Relaxed structures from a DFT study of cyclo[CCCHCHCH] adsorbed on Ni-terminated δ-Ni2Si(100) (axes b < a < c)

They can include metastable forms and reference structures, such as a clean host or a free molecule. Learned potentials proposed many of the starting structures, and made any amorphous part.

A slab (C5H3Ni48Si24), relaxed in rev-vdW-DF2 with the first 32 atoms held:
80
Lattice="10.2355 0 0 -0.551 10.2207 0 0 0 22.5" pbc="T T F"
Ni 0.311 1.679 6
Ni 7.85 4.234 6
Ni 5.154 6.789 6
Ni 2.457 9.344 6
Ni 4.737 0.949 6.646
Ni 2.041 3.504 6.646
Ni 9.58 6.059 6.646
Ni 6.883 8.614 6.646
Si 9.008 0.055 6.872
Si 6.311 2.61 6.872
Si 3.615 5.165 6.872
Si 0.918 7.72 6.872
Si 2.542 1.332 7.232
Si -0.155 3.887 7.232
Si 7.384 6.443 7.232
Si 4.687 8.998 7.232
Ni 8.507 2.226 7.459
Ni 5.81 4.782 7.459
Ni 3.114 7.337 7.459
Ni 0.417 9.892 7.459
Ni 6.777 0.401 8.104
Ni 4.081 2.956 8.104
Ni 1.384 5.511 8.104
Ni 8.923 8.067 8.104
Ni 0.762 2.154 8.508
Ni 8.3 4.709 8.508
Ni 5.604 7.264 8.508
Ni 2.907 9.819 8.508
Ni 9.268 0.329 9.154
Ni 6.571 2.884 9.154
Ni 3.874 5.439 9.154
Ni 1.178 7.994 9.154
Si 2.288 3.764 9.243
Si 7.143 8.889 9.343
Si 4.989 1.222 9.402
Si 9.839 6.325 9.402
Si 8.724 2.462 9.775
Si 6.058 5.02 9.785
Si 3.338 7.597 9.785
Si 0.641 10.121 9.775
Ni 7.617 6.691 9.923
Ni 4.923 9.244 9.923
Ni 2.77 1.588 9.957
Ni 0.088 4.129 9.957
Ni 7.15 0.835 10.53
Ni 9.336 8.462 10.53
Ni 4.548 3.381 10.565
Ni 1.783 6.001 10.565
Ni 0.353 1.723 11.005
Ni 7.927 4.286 11.042
Ni 5.207 6.845 11.027
Ni 2.505 9.424 11.042
Ni 2.099 3.566 11.429
Ni 6.875 8.606 11.573
Ni 4.615 0.975 11.671
Ni 9.612 5.938 11.671
Si 3.669 5.222 11.996
Ni 8.438 2.18 12.158
Ni 5.862 4.773 12.23
Ni 3.103 7.388 12.23
Ni 0.374 9.821 12.158
Si 2.386 1.353 12.327
Si 6.209 2.534 12.3
Si -0.126 3.733 12.327
Si 7.412 6.442 12.252
Si 0.848 7.614 12.3
Si 4.686 9.026 12.252
Si 8.398 10.213 12.279
Ni 6.741 0.376 12.896
Ni 8.899 8.029 12.896
Ni 4.061 3.141 12.956
Ni 1.57 5.502 12.956
C 2.179 2.569 13.759
C 1.1 3.592 13.759
C 3.081 2.916 14.833
C 1.397 4.511 14.833
H 3.838 2.256 15.261
H 0.697 5.232 15.261
C 2.594 4.089 15.464
H 3.034 4.553 16.346

A slab (C5H3Ni48Si24), relaxed in rev-vdW-DF2 with the first 32 atoms held:
80
Lattice="10.2355 0 0 -0.551 10.2207 0 0 0 22.5" pbc="T T F"
Ni 0.311 1.679 6
Ni 7.85 4.234 6
Ni 5.154 6.789 6
Ni 2.457 9.344 6
Ni 4.737 0.949 6.646
Ni 2.041 3.504 6.646
Ni 9.58 6.059 6.646
Ni 6.883 8.614 6.646
Si 9.008 0.055 6.872
Si 6.311 2.61 6.872
Si 3.615 5.165 6.872
Si 0.918 7.72 6.872
Si 2.542 1.332 7.232
Si -0.155 3.887 7.232
Si 7.384 6.443 7.232
Si 4.687 8.998 7.232
Ni 8.507 2.226 7.459
Ni 5.81 4.782 7.459
Ni 3.114 7.337 7.459
Ni 0.417 9.892 7.459
Ni 6.777 0.401 8.104
Ni 4.081 2.956 8.104
Ni 1.384 5.511 8.104
Ni 8.923 8.067 8.104
Ni 0.762 2.154 8.508
Ni 8.3 4.709 8.508
Ni 5.604 7.264 8.508
Ni 2.907 9.819 8.508
Ni 9.268 0.329 9.154
Ni 6.571 2.884 9.154
Ni 3.874 5.439 9.154
Ni 1.178 7.994 9.154
Si 5.003 1.209 9.339
Si 2.287 3.764 9.26
Si 9.825 6.339 9.339
Si 7.142 8.888 9.364
Si 8.742 2.476 9.792
Si 6.06 5.035 9.754
Si 3.353 7.599 9.754
Si 0.654 10.14 9.792
Ni 2.789 1.58 9.912
Ni 0.079 4.148 9.912
Ni 7.62 6.694 9.957
Ni 4.926 9.247 9.957
Ni 7.217 0.837 10.536
Ni 9.334 8.529 10.536
Ni 4.572 3.389 10.564
Ni 1.79 6.026 10.564
Ni 5.145 6.78 11.018
Ni 0.372 1.743 11.053
Ni 7.808 4.276 11.084
Ni 2.501 9.305 11.084
Ni 2.045 3.509 11.473
Ni 4.69 0.947 11.577
Ni 9.581 6.012 11.577
Ni 6.83 8.558 11.599
Si 3.591 5.14 11.863
Si 2.524 1.349 12.248
Ni 8.507 2.196 12.222
Si 6.265 2.535 12.174
Si -0.137 3.871 12.248
Si 0.846 7.67 12.174
Ni 0.386 9.89 12.222
Si 7.376 6.405 12.293
Si 4.651 8.988 12.293
Si 8.374 10.188 12.28
Ni 5.795 4.763 12.481
Ni 3.096 7.321 12.481
Ni 6.731 0.371 12.883
Ni 8.895 8.019 12.883
Ni 4.032 2.962 12.963
Ni 1.392 5.463 12.963
C 4.396 4.892 13.814
C 3.3 5.93 13.814
C 4.072 3.96 14.876
C 2.387 5.556 14.876
H 4.769 3.243 15.317
H 1.633 6.213 15.317
C 2.875 4.384 15.5
H 2.435 3.919 16.382

A slab (C5H3Ni48Si24), relaxed in rev-vdW-DF2 with the first 32 atoms held:
80
Lattice="10.2355 0 0 -0.551 10.2207 0 0 0 22.5" pbc="T T F"
Ni 0.311 1.679 6
Ni 7.85 4.234 6
Ni 5.154 6.789 6
Ni 2.457 9.344 6
Ni 4.737 0.949 6.646
Ni 2.041 3.504 6.646
Ni 9.58 6.059 6.646
Ni 6.883 8.614 6.646
Si 9.008 0.055 6.872
Si 6.311 2.61 6.872
Si 3.615 5.165 6.872
Si 0.918 7.72 6.872
Si 2.542 1.332 7.232
Si -0.155 3.887 7.232
Si 7.384 6.443 7.232
Si 4.687 8.998 7.232
Ni 8.507 2.226 7.459
Ni 5.81 4.782 7.459
Ni 3.114 7.337 7.459
Ni 0.417 9.892 7.459
Ni 6.777 0.401 8.104
Ni 4.081 2.956 8.104
Ni 1.384 5.511 8.104
Ni 8.923 8.067 8.104
Ni 0.762 2.154 8.508
Ni 8.3 4.709 8.508
Ni 5.604 7.264 8.508
Ni 2.907 9.819 8.508
Ni 9.268 0.329 9.154
Ni 6.571 2.884 9.154
Ni 3.874 5.439 9.154
Ni 1.178 7.994 9.154
Si 2.285 3.768 9.25
Si 7.138 8.888 9.344
Si 5.002 1.22 9.371
Si 9.838 6.332 9.387
Si 8.709 2.468 9.787
Si 6.065 5.013 9.783
Si 3.346 7.588 9.775
Si 0.639 10.143 9.773
Ni 2.782 1.587 9.898
Ni 0.078 4.138 9.94
Ni 7.631 6.696 9.935
Ni 4.912 9.244 9.931
Ni 7.168 0.809 10.521
Ni 9.351 8.506 10.535
Ni 4.547 3.361 10.57
Ni 1.79 6.001 10.587
Ni 0.314 1.74 11.041
Ni 5.237 6.836 11.024
Ni 2.465 9.393 11.03
Ni 7.947 4.325 11.073
Ni 2.028 3.599 11.442
Ni 4.652 0.946 11.613
Ni 6.878 8.606 11.577
Ni 9.664 5.978 11.651
Si 3.661 5.191 11.874
Si 2.449 1.337 12.186
Ni 8.333 2.191 12.183
Ni 5.83 4.742 12.234
Ni 3.142 7.362 12.209
Si 0.885 7.748 12.172
Ni 0.344 9.909 12.221
Si 8.907 0.015 12.295
Si -0.192 3.666 12.282
Si 7.413 6.436 12.256
Si 4.69 9.001 12.256
Si 6.088 2.517 12.403
Ni 6.709 0.365 12.916
Ni 8.905 8.052 12.882
Ni 3.756 2.988 12.978
Ni 1.499 5.771 13.125
C 2.283 3.89 13.903
C 0.809 3.964 13.855
C 0.38 5.048 14.721
C 2.676 5.022 14.736
H 9.579 5.323 14.91
H 3.705 5.289 14.974
C 1.528 5.686 15.26
H 1.537 6.522 15.957

A slab (C5H3Ni48Si24), relaxed in rev-vdW-DF2 with the first 32 atoms held:
80
Lattice="10.2355 0 0 -0.551 10.2207 0 0 0 22.5" pbc="T T F"
Ni 0.311 1.679 6
Ni 7.85 4.234 6
Ni 5.154 6.789 6
Ni 2.457 9.344 6
Ni 4.737 0.949 6.646
Ni 2.041 3.504 6.646
Ni 9.58 6.059 6.646
Ni 6.883 8.614 6.646
Si 9.008 0.055 6.872
Si 6.311 2.61 6.872
Si 3.615 5.165 6.872
Si 0.918 7.72 6.872
Si 2.542 1.332 7.232
Si -0.155 3.887 7.232
Si 7.384 6.443 7.232
Si 4.687 8.998 7.232
Ni 8.507 2.226 7.459
Ni 5.81 4.782 7.459
Ni 3.114 7.337 7.459
Ni 0.417 9.892 7.459
Ni 6.777 0.401 8.104
Ni 4.081 2.956 8.104
Ni 1.384 5.511 8.104
Ni 8.923 8.067 8.104
Ni 0.762 2.154 8.508
Ni 8.3 4.709 8.508
Ni 5.604 7.264 8.508
Ni 2.907 9.819 8.508
Ni 9.268 0.329 9.154
Ni 6.571 2.884 9.154
Ni 3.874 5.439 9.154
Ni 1.178 7.994 9.154
Si 2.306 3.77 9.336
Si 9.829 6.323 9.297
Si 7.135 8.893 9.335
Si 4.998 1.224 9.361
Si 3.361 7.6 9.733
Si 0.667 10.153 9.733
Si 8.747 2.474 9.796
Si 6.044 5.035 9.796
Ni 2.78 1.584 9.944
Ni 0.093 4.141 9.923
Ni 7.624 6.704 9.922
Ni 4.926 9.249 9.944
Ni 7.185 0.862 10.535
Ni 4.519 3.388 10.535
Ni 1.887 5.964 10.563
Ni 9.348 8.593 10.563
Ni 7.914 4.302 11.049
Ni 2.437 9.323 11.044
Ni 0.346 1.59 11.097
Ni 5.063 6.819 11.097
Ni 9.585 6.065 11.53
Ni 4.682 0.89 11.594
Ni 1.986 3.484 11.567
Ni 6.865 8.559 11.567
Si 0.904 7.705 11.857
Ni 8.46 2.214 12.216
Si -0.173 3.865 12.249
Ni 5.801 4.734 12.216
Si 3.561 5.087 12.18
Si 7.363 6.423 12.249
Si 8.382 10.217 12.18
Si 2.501 1.301 12.264
Si 6.213 2.506 12.308
Si 4.659 8.955 12.264
Ni 3.067 7.326 12.572
Ni 0.409 9.845 12.572
Ni 6.741 0.331 12.884
Ni 4.013 2.916 12.884
Ni 1.362 5.485 12.956
Ni 8.897 8.043 12.956
C 1.441 7.171 13.883
C 0.342 8.213 13.882
C 2.461 7.672 14.775
C 0.786 9.258 14.774
H 3.312 7.095 15.14
H 0.165 10.078 15.139
C 2.046 8.911 15.303
H 2.598 9.494 16.04
